Relaxed surfaces of GePt3 (I4/mcm)

Miller indices refer to the conventional cell with roughly a = 5.5 Å, c = 8.0 Å. A slab's termination, or an adsorbate's site, needn't be the most stable one. Unless it was free, the lattice is the bulk crystal's, which may come from another functional.

A (101) slab (6 Ge and 18 Pt atoms), relaxed in r2SCAN with the first 8 atoms held:
24
Lattice="5.531 0 0 -2.7655 4.8581 0 0 0 26.1215" pbc="T T F"
Pt 1.707 2.681 11.657
Ge 0 0.068 11.924
Pt 2.765 0.068 11.924
Pt -1.059 2.312 12.19
Pt 1.059 1.107 13.931
Ge 0 3.352 14.198
Pt 2.765 3.352 14.198
Pt 3.824 0.738 14.464
Ge 0.079 3.222 7.178
Pt 4.412 1.126 7.267
Pt 2.53 3.179 7.411
Pt 1.591 0.459 7.498
Ge 2.598 1.667 9.448
Pt 0.957 4.321 9.412
Pt 0.047 1.595 9.722
Pt -1.729 3.812 9.924
Pt -1.037 4.466 16.197
Pt -0.047 1.824 16.4
Ge 2.933 1.752 16.673
Pt 1.809 3.957 16.71
Pt -1.591 2.961 18.623
Pt 3.001 0.24 18.71
Ge -0.079 0.198 18.944
Pt 1.119 2.294 18.854

A (211) slab (10 Ge and 30 Pt atoms), relaxed in r2SCAN with the first 14 atoms held:
40
Lattice="5.5901 0 0 -2.6186 9.2507 0 0 0 24.8528" pbc="T T F"
Pt 3.292 6.474 10.516
Pt 4.281 2.145 10.654
Ge 0.176 6.771 10.654
Ge 0.059 0.052 11.836
Pt 1.545 4.678 11.836
Pt 2.533 0.349 11.974
Pt -1.25 4.484 12.251
Pt 1.603 7.404 12.602
Pt 0.438 2.288 12.879
Ge 2.913 2.585 13.017
Pt -1.192 7.21 13.017
Pt 4.281 0.492 14.199
Ge 0.176 5.117 14.199
Pt 2.651 5.414 14.337
Ge 0.225 8.307 7.215
Pt 4.272 3.843 7.375
Pt 2.694 8.787 7.432
Pt 1.63 3.811 7.559
Ge 0.126 1.898 7.875
Pt -1.297 6.544 7.863
Pt 3.156 1.358 8.089
Pt 1.507 6.395 8.301
Pt -1.124 8.812 9.505
Ge 2.971 4.136 9.589
Pt -0.119 4.566 9.661
Pt 1.619 8.713 9.937
Pt 1.393 2.241 10.108
Pt 1.578 0.395 14.745
Pt 4.325 3.175 14.916
Pt 0.472 7.322 15.192
Pt 1.477 3.075 15.348
Ge 2.972 7.751 15.264
Pt -1.154 5.492 16.551
Pt -0.185 1.279 16.764
Ge 2.846 0.739 16.978
Pt 1.65 5.344 16.99
Pt -1.277 8.077 17.294
Pt 3.249 3.101 17.421
Pt 1.672 8.044 17.477
Ge 0.128 3.58 17.638

A (112) slab (8 Ge and 24 Pt atoms), relaxed in r2SCAN with the first 12 atoms held:
32
Lattice="5.5901 0 0 0 7.822 0 0 0 25.3978" pbc="T T F"
Pt 4.281 0 11.302
Pt 4.281 3.911 11.302
Pt 1.486 4.369 11.302
Pt 1.486 7.364 11.302
Pt 0.438 1.956 12.371
Ge 2.913 1.956 12.699
Ge 2.913 5.867 12.699
Pt 5.387 5.867 13.026
Pt 1.545 0 14.096
Pt 4.34 0.458 14.096
Pt 4.34 3.453 14.096
Pt 1.545 3.911 14.096
Ge 2.575 1.956 7.382
Pt 5.421 5.867 7.938
Pt 1.407 0.096 8.504
Pt 4.208 0.436 8.5
Pt 4.208 3.475 8.5
Pt 1.407 3.815 8.504
Pt 3.04 5.867 9.383
Ge 0.117 1.956 9.752
Pt 2.578 1.956 10.265
Ge 5.399 5.867 10.264
Ge 0.426 1.956 15.134
Pt 3.248 5.867 15.132
Ge 0.118 5.867 15.646
Pt 2.786 1.956 16.015
Pt 4.418 4.007 16.894
Pt 1.618 4.347 16.898
Pt 1.618 7.386 16.898
Pt 4.418 7.726 16.894
Pt 0.404 1.956 17.46
Ge 3.251 5.867 18.016

A (301) slab (12 Ge and 36 Pt atoms), relaxed in r2SCAN with the first 18 atoms held:
48
Lattice="5.531 0 0 -2.7655 12.2976 0 0 0 24.7321" pbc="T T F"
Pt -1.707 11.914 10.436
Pt 1.707 3.654 10.703
Pt 0 9.73 11.019
Ge 2.765 9.73 11.019
Pt 4.472 3.508 11.335
Pt 3.824 7.546 11.601
Ge 0 1.324 11.917
Pt 2.765 1.324 11.917
Pt 1.059 7.4 12.233
Pt 1.707 11.438 12.499
Ge 0 5.216 12.815
Pt 2.765 5.216 12.815
Pt -1.059 11.292 13.131
Pt 1.059 3.032 13.398
Ge 0 9.108 13.713
Pt 2.765 9.108 13.713
Pt 3.824 2.886 14.029
Pt -1.059 6.924 14.296
Pt 4.212 0.469 7.461
Ge 2.534 2.258 7.533
Ge -0.253 6.235 7.632
Pt 1.385 0.141 7.758
Pt 2.81 6.353 7.751
Pt 1.115 4.194 8.096
Ge 0.131 10.498 8.132
Pt 2.601 10.271 8.474
Pt 3.942 3.956 8.557
Pt -0.963 8.356 8.79
Pt 0.036 1.942 9.316
Pt 1.645 7.976 9.556
Pt 1.016 12.069 9.936
Ge 2.863 5.743 10.143
Pt -0.037 5.834 10.16
Pt 0.037 0.706 14.572
Ge 2.668 0.797 14.589
Pt 1.75 6.769 14.796
Pt 1.12 10.862 15.176
Pt -0.036 4.598 15.416
Pt -1.803 10.482 15.942
Pt 1.589 2.584 16.175
Pt 0.164 8.567 16.258
Pt 4.416 2.346 16.636
Ge 2.634 8.339 16.6
Pt 2.721 0.187 16.981
Pt -1.385 6.399 16.974
Ge 0.253 0.305 17.1
Ge 2.997 4.281 17.2
Pt 1.319 6.071 17.271
